Computed properties of Ba5Hg (C2/m)

This crystal was derived from Ba5Mg (C2/m; itself a constructed crystal) by replacing Mg by Hg.

How was it computed?
Structure relaxed by r2SCAN in our DFT code. Relaxed separately: the hybrid HSE06 (our DFT code) and PBEsol (our DFT code).

Computing times, on virtual CPUs of a shared AMD EPYC server
Method | k-points | One run
r2SCAN (our DFT code) | 9×9×4 | 2 min on 1 CPU
PBEsol (our DFT code) | 9×9×4 | 1.9 min on 1 CPU
r2SCAN+D3(BJ) (our DFT code) | 9×9×4 | 83 s on 1 CPU
HSE06 (our DFT code) | 7×7×3 | 62 s on 6 CPUs
One run is the wall time to compute the 6-atom cell from scratch, at fixed geometry with those k-points, plus any analysis of its bands, orbitals and charges, which differs between methods.

HSE06 tends to make a metal's bands too wide and its moments too large, so a GGA is often nearer to measurement. The density of states is a broadened average over interpolated bands, and can be 20% or more from the value at the Fermi level itself.

Where are the atoms?
The crystal is monoclinic (C2/m). Its primitive cell in fractional coordinates:
a, b, c = 7.95, 7.95, 10.975 Å; α, β, γ = 113.62°, 113.62°, 31.54°
Hg 0 0 0.5
Ba 0 0 0
Ba 0.3357 0.3357 0.2288
Ba 0.6643 0.6643 0.7712
Ba 0.3766 0.3766 0.6225
Ba 0.6234 0.6234 0.3775

What does the calculation predict?
Property | Method and value
Formation energy (eV/atom) | r2SCAN gives −0.182, HSE06 gives −0.168, PBEsol gives −0.187
Volume per atom (Å³) | r2SCAN gives 54.99, HSE06 gives 56.23, PBEsol gives 49.58
Bulk modulus (GPa) | r2SCAN gives 11, HSE06 gives 10, PBEsol gives 11
Density of states at E_F (states/eV per atom) | r2SCAN gives 1.19, HSE06 gives 1.08, PBEsol gives 1.22
Shear modulus (GPa) | r2SCAN gives 7, HSE06 gives 7, PBEsol gives 8
Debye temperature from elasticity (K) | r2SCAN gives 107, HSE06 gives 110, PBEsol gives 116

It has no band gap in r2SCAN. It has none in HSE06 either. Local-orbital PBEsol in the program SIESTA disagrees on the volume per atom, giving 42.62 Å³.

What is known of its stability?
At 0 K, PBEsol finds no imaginary vibration at the zone centre, though the machine-learned potential PET-OMat-S finds a vibration that is very soft or unstable.